Relaxed surfaces of NaV6O15 (P-1)

Miller indices refer to the conventional cell with roughly a = 7.3 Å, b = 8.0 Å, c = 10.3 Å, alpha = 70.8°, beta = 90.0°, gamma = 76.9°. A slab's termination, or an adsorbate's site, needn't be the most stable one. Unless it was free, the lattice is the bulk crystal's, which may come from another functional.

A (010) slab (4 Na, 60 O and 24 V atoms, net moment 4 μB), relaxed in r2SCAN:
88
Lattice="7.1626 0 0 0.0019 10.0718 0 0 0 29.3509" pbc="T T F"
O 1.791 5.257 7.294
Na 1.772 8.882 7.708
O 3.657 2.408 8.278
O 7.075 2.398 8.253
V 1.783 5.491 8.858
O 5.375 7.113 8.935
O 0.012 9.745 8.902
O 3.545 9.759 8.88
O 1.771 7.13 9.077
O 3.706 5.028 9.166
O 7.027 5.019 9.151
V 5.37 5.644 9.516
V 3.596 3.087 9.685
V 7.138 3.074 9.66
O 1.777 3.594 9.889
O 5.376 3.457 10.143
V 0.004 9.866 10.482
V 3.56 9.856 10.46
O 0.04 1.574 10.792
O 3.53 1.565 10.805
O 1.785 9.561 10.934
O 5.361 9.615 10.988
O 3.575 7.973 11.114
O 7.152 7.996 11.183
O 5.374 5.932 11.303
O 1.774 5.876 11.354
V 1.788 7.638 11.577
V 5.351 7.811 11.708
O 3.564 3.955 11.947
O 0.001 3.967 12.051
V 5.356 4.259 12.363
V 1.795 4.358 12.366
O 1.788 2.375 12.715
O 5.365 2.356 12.73
V 3.558 1.836 12.962
V 0.013 1.87 13.007
O 0.013 0.271 13.078
O 3.552 0.259 13.074
O 1.829 7.739 13.166
O 5.311 7.8 13.294
O 1.884 4.949 13.827
O 5.259 4.947 13.781
Na 0.041 8.426 14.641
O 0.016 2.405 14.68
O 3.574 2.415 14.671
Na 3.55 6.465 14.71
O 1.708 9.942 15.524
O 5.495 9.945 15.57
O 5.444 7.091 16.057
O 1.763 7.152 16.185
V 3.577 2.95 16.344
O 3.577 4.549 16.272
O 0.038 4.56 16.276
V 0.032 2.984 16.389
O 1.802 2.445 16.636
O 5.387 2.464 16.621
V 1.795 0.461 16.985
V 5.397 0.56 16.988
O 3.588 0.853 17.3
O 0.026 0.864 17.404
V 5.404 7.08 17.643
V 1.803 7.253 17.774
O 1.818 9.015 17.997
O 5.38 8.959 18.048
O 0.016 6.918 18.237
O 3.603 6.895 18.168
O 1.807 5.33 18.417
O 5.394 5.276 18.363
O 0.06 3.254 18.546
O 3.55 3.245 18.558
V 0.032 5.036 18.891
V 3.588 5.025 18.869
O 5.377 1.362 19.208
O 1.813 1.225 19.462
V 3.615 1.745 19.69
V 7.157 1.732 19.666
V 5.384 9.248 19.835
O 3.728 9.872 20.2
O 7.049 9.864 20.185
O 1.821 7.761 20.274
O 3.58 5.146 20.448
O 5.379 7.778 20.415
O 0.046 5.133 20.471
V 1.808 9.4 20.493
O 3.677 2.421 21.098
O 7.095 2.412 21.073
Na 1.82 6.009 21.643
O 1.801 9.634 22.057

A (110) slab (4 Na, 60 O and 24 V atoms, net moment 4 μB), relaxed in r2SCAN with the first 36 atoms held:
88
Lattice="9.4062 0 0 2.8132 9.671 0 0 0 25.9606" pbc="T T F"
O 6.057 8.895 10.732
O 8.425 4.64 10.939
O 4.474 1.694 11.009
V 8.196 2.875 11.149
O 6.164 6.135 11.255
Na 1.944 1.133 11.516
O 3.662 6.922 11.543
V 7.024 7.912 11.508
V 9.697 5.907 11.594
O 10.556 7.691 11.825
V 5.702 1.295 11.932
O 9.392 2.47 12.112
O 8.308 9.195 12.144
O 6.716 2.975 12.301
O 4.265 4.488 12.482
O 10.567 4.962 12.513
V 4.807 5.972 12.553
O 8.487 6.644 12.79
O 6.193 7.778 13.17
V 9.872 8.45 13.407
O 4.113 9.459 13.447
O 7.601 0.263 13.478
O 5.15 1.776 13.66
O 2.474 2.281 13.849
O 6.371 5.227 13.817
V 6.165 3.456 14.028
O 4.124 6.731 14.135
Na 9.922 3.618 14.445
O 11.018 7.5 14.418
V 4.983 8.515 14.366
V 7.656 6.509 14.453
O 8.516 8.287 14.706
V 3.671 1.876 14.811
O 3.442 0.111 15.021
O 7.392 3.056 14.952
O 8.623 5.527 15.228
O 4.312 7.204 6.488
O 10.296 6.553 7.357
O 10.246 3.668 7.506
O 9.222 0.71 7.745
O 8.011 8.251 7.706
O 3.161 5.05 7.923
V 4.178 6.586 7.933
O 6.517 1.169 8.099
V 10.847 5.22 8.186
V 0.701 2.09 8.305
O 8.243 5.563 8.472
O 5.737 6.276 8.635
V 8.956 7.358 8.571
Na 4.544 2.426 8.81
V 7.744 0.682 8.969
O 2.118 1.769 9.025
O 3.276 7.63 8.959
O 10.315 8.616 9.221
O 8.851 2.377 9.469
O 6.373 3.863 9.528
V 6.93 5.379 9.626
O 10.642 5.693 9.826
O 8.231 7.26 10.261
V 2.57 7.948 10.615
O 7.164 1.233 10.713
O 3.002 9.468 10.817
O 2.272 4.954 15.144
O 4.703 3.518 15.248
V 2.704 6.474 15.346
O 6.448 7.162 15.7
O 4.038 8.729 16.135
V 7.749 9.043 16.334
O 5.494 0.888 16.433
O 3.015 2.374 16.491
O 4.365 5.805 16.739
O 9.748 2.982 16.936
V 4.122 4.069 16.991
O 1.998 6.792 17.002
Na 7.322 2.324 17.15
O 8.943 8.146 17.326
V 5.724 7.064 17.39
O 6.436 8.859 17.488
V 1.759 2.661 17.655
V 3.833 9.202 17.774
O 5.349 3.582 17.862
V 10.502 7.835 18.028
O 11.519 9.372 18.038
O 2.644 4.041 18.215
O 6.669 6.171 18.254
O 1.621 1.083 18.455
O 4.383 7.869 18.604
O 10.367 7.218 19.473

A (111) slab (4 Na, 60 O and 24 V atoms, net moment 4 μB), relaxed in r2SCAN with the first 38 atoms held:
88
Lattice="9.4062 0 0 -2.505 10.254 0 0 0 25.2487" pbc="T T F"
O -0.031 5.181 10.574
O 3.659 9.827 10.592
O 1.76 7.775 10.683
V -2.215 9.448 10.745
V 2.528 1.366 10.958
O -1.344 8.15 10.975
V 1.166 4.306 11.142
O 3.662 0.063 11.273
V 3.66 6.053 11.382
V 2.302 8.963 11.575
O 6.057 2.15 11.711
V 7.024 0.902 11.8
Na 7.417 5.953 11.817
O 1.15 0.54 11.938
O 3.041 2.588 11.857
O 4.887 5.204 11.922
O 5.982 9.386 12.149
O 3.866 7.637 12.202
O 2.199 5.468 12.406
O 0.57 3.774 12.843
O 8.308 1.605 13.047
O 3.688 10.11 13.1
O 7.287 4.039 13.327
O 1.619 8.702 13.31
Na 4.757 3.29 13.431
O -0.273 6.654 13.392
V 5.151 8.341 13.449
O 6.118 7.092 13.538
V 0.466 0.279 13.673
V 8.515 3.19 13.867
O -0.893 9.179 13.976
V 1.603 4.936 14.107
O 4.113 1.092 14.274
V 0.24 7.876 14.29
V 2.478 10.049 14.504
O 1.008 1.467 14.566
O 2.799 4.061 14.675
O 6.011 9.669 14.656
O 2.762 0.162 6.884
O 4.101 6.52 7.326
O 1.024 2.178 7.624
O 3.953 3.836 7.619
O 1.731 5.474 7.717
O 4.221 9.002 7.845
O 8.318 0.809 7.898
V 2.135 0.973 8.089
O 6.672 6.808 8.105
V 3.217 5.368 8.285
Na -0.589 5.746 8.265
O 5.857 1.35 8.366
V 5.242 7.456 8.461
V 4.815 2.723 8.69
O 8.227 3.485 8.664
V 7.087 0.07 8.814
V -0.327 2.182 8.978
O 3.34 1.799 9.248
O 1.324 0.15 9.422
O 5.926 8.897 9.525
O 4.387 6.583 9.731
O 5.449 3.644 9.79
O 2.677 4.917 10.098
O 8.156 1.125 10.293
O 0.947 2.729 10.283
O 1.821 6.513 14.966
O 4.019 8.117 14.956
O 0.092 4.325 15.151
O 7.787 2.659 15.517
O 6.726 5.598 15.459
O 6.249 0.346 15.723
O 1.444 9.092 15.827
O -0.572 7.444 16
V 3.095 7.06 16.271
V 5.087 9.172 16.435
O 3.948 5.757 16.584
V 7.36 6.519 16.559
V 6.933 1.786 16.788
O 6.318 7.892 16.882
Na 3.358 3.496 16.984
V -0.449 3.874 16.964
O 5.502 2.435 17.144
V 0.633 8.269 17.16
O 7.954 0.241 17.404
O 3.856 8.433 17.351
O 1.038 3.768 17.531
O -1.185 5.406 17.63
O 1.744 7.064 17.625
O 8.074 2.722 17.923
O 0.006 9.08 18.365

A (123) slab (8 Na, 120 O and 48 V atoms, net moment 8 μB), relaxed in r2SCAN with the first 86 atoms held:
176
Lattice="13.7277 0 0 -5.7589 13.547 0 0 0 28.9259" pbc="T T F"
V 1.054 0.744 11.721
O 0.346 8.056 11.917
O 2.989 10.923 11.85
O -0.053 2.237 11.99
V 1.407 9.227 11.983
O 9.037 2.983 12.16
V 5.874 5.32 12.193
O 4.805 1.395 12.333
O -5.551 13.066 12.273
O 4.693 4.031 12.359
O 4.575 6.671 12.363
O 9.208 8.497 12.412
V 3.472 2.718 12.499
O 0.353 5.069 12.538
O 9.406 5.791 12.714
V 2.238 12.381 12.713
O 3.41 13.439 12.7
O 0.571 10.631 12.869
Na 5.82 13.118 12.909
V 8.323 7.303 12.971
O 4.847 9.293 13.045
O 2.196 1.089 13.063
V -1.279 3.08 13.137
Na -4.535 10.811 13.199
O 0.713 13.298 13.239
O 11.365 4.591 13.394
O -2.126 10.49 13.408
V -0.953 11.548 13.395
O 6.691 5.313 13.57
V 3.572 7.665 13.609
O 11.564 1.886 13.696
O 2.469 3.711 13.745
O 2.351 6.351 13.75
O 2.239 8.987 13.775
O 6.836 10.863 13.835
V 1.17 5.062 13.915
O -1.994 7.399 13.948
V 5.636 1.156 14.126
O 7.097 8.145 14.118
O 6.697 2.326 14.191
O -1.704 13.007 14.258
V 5.99 9.638 14.387
O 2.508 11.619 14.445
O -0.138 3.402 14.481
V 10.107 5.382 14.539
O 4.074 2.014 14.668
O -4.328 12.695 14.735
V 2.492 0.318 14.8
O 9 6.875 14.808
O 4.363 7.622 14.978
V 1.2 9.958 15.011
O 9.261 4.158 15.091
O 0.131 6.034 15.151
O 0.019 8.67 15.176
O -0.1 11.309 15.181
O 4.533 13.135 15.23
V -1.202 7.356 15.317
O 9.406 9.707 15.356
V 3.322 3.473 15.531
O 4.495 4.531 15.517
O 4.732 10.43 15.532
O 1.656 1.723 15.687
Na 6.905 4.209 15.727
V 3.649 11.941 15.789
O 5.932 0.385 15.863
O 11.25 5.728 15.881
Na 10.277 1.903 16.017
V 7.774 7.718 15.955
O 1.798 4.39 16.057
O 12.687 1.582 16.226
V 0.132 2.639 16.213
O 6.691 9.23 16.212
O 2.017 9.952 16.388
V -1.103 12.303 16.427
O 6.89 6.524 16.514
O 3.324 0.079 16.593
O -2.205 8.35 16.563
O -2.324 10.989 16.567
O 7.921 1.954 16.653
V -3.504 9.701 16.733
O 7.06 12.038 16.766
V 0.962 5.794 16.943
O 2.423 12.784 16.936
O 2.023 6.964 17.009
O -0.62 4.098 17.076
V 7.075 0.73 17.205
O -5.095 13.134 7.757
O 2.591 1.363 7.868
Na 4.642 2.147 8.058
O 6.153 3.974 8.115
O 1.659 12.045 8.126
V 1.818 0.18 8.672
O 11.893 1.993 8.836
O 7.18 6.654 8.756
O -2.652 12.23 8.751
O 4.034 13.152 8.845
V 6.397 5.12 9.222
V 2.646 12.108 9.347
V 10.567 1.033 9.511
O 0.031 3.853 9.493
O 3.387 10.544 9.466
O 9.213 2.126 9.572
O 5.11 0.548 9.706
O 0.501 1.199 9.912
O 4.955 5.718 9.902
O 7.759 9.129 9.853
V 6.807 7.9 9.998
V -0.678 2.578 10.104
O 2.395 6.289 10.122
O 5.103 8.44 10.099
O 9.445 4.598 10.261
V -2.496 12.043 10.442
Na 0.089 6.055 10.489
V 3.745 6.974 10.621
O -3.398 13.535 10.693
V 8.33 3.094 10.779
O 6.957 4.431 10.814
O 1.579 12.728 10.775
O 7 1.811 10.935
O -2.225 6.125 10.875
O 11.12 0.694 10.972
O -3.418 10.856 10.973
V 5.907 0.476 11.086
O 2.723 2.793 11.106
V 4.346 10.086 11.055
O 5.567 11.091 11.141
O 11.779 3.459 11.282
O 2.968 8.48 11.367
V 10.631 4.944 11.475
O 7.119 7.034 11.571
O -1.074 12.247 11.594
O 3.444 2.774 17.332
O 8.978 7.987 17.355
V 5.467 10.077 17.451
O -0.599 6.541 17.559
O 4.318 11.562 17.644
V 2.221 0.997 17.84
O 10.53 3.93 17.785
O -0.354 12.228 17.82
V -1.976 4.934 17.871
O 10.736 0.78 17.954
O 5.788 4.165 17.953
O -4.63 13.209 17.991
O 4.594 8.896 18.051
O 9.14 10.589 18.112
V 7.767 11.927 18.146
O 5.767 1.486 18.233
O 0.79 2.293 18.151
V -1.376 8.047 18.305
Na 2.28 8.966 18.437
V 4.865 2.978 18.484
O 6.653 10.423 18.665
O -2.733 6.58 18.826
O -0.025 8.732 18.804
V 3.047 12.443 18.822
V 9.29 7.121 18.928
O 7.627 0.275 19.014
O -2.586 9.303 19.024
O 8.338 5.892 19.073
O 3.018 0.926 19.22
V 11.289 0.441 19.415
O 2.339 11.168 19.433
O 6.884 12.894 19.353
O -1.017 4.477 19.46
V -0.277 2.913 19.579
V -4.028 9.901 19.703
O 12.063 1.869 20.081
O 4.204 13.028 20.09
O 5.022 2.791 20.175
O 8.917 8.367 20.17
V 6.31 1.294 20.254
O 0.711 2.976 20.8
O -3.784 11.047 20.811
Na -2.272 12.874 20.868
O 5.537 0.111 21.058
O 7.464 1.886 21.169
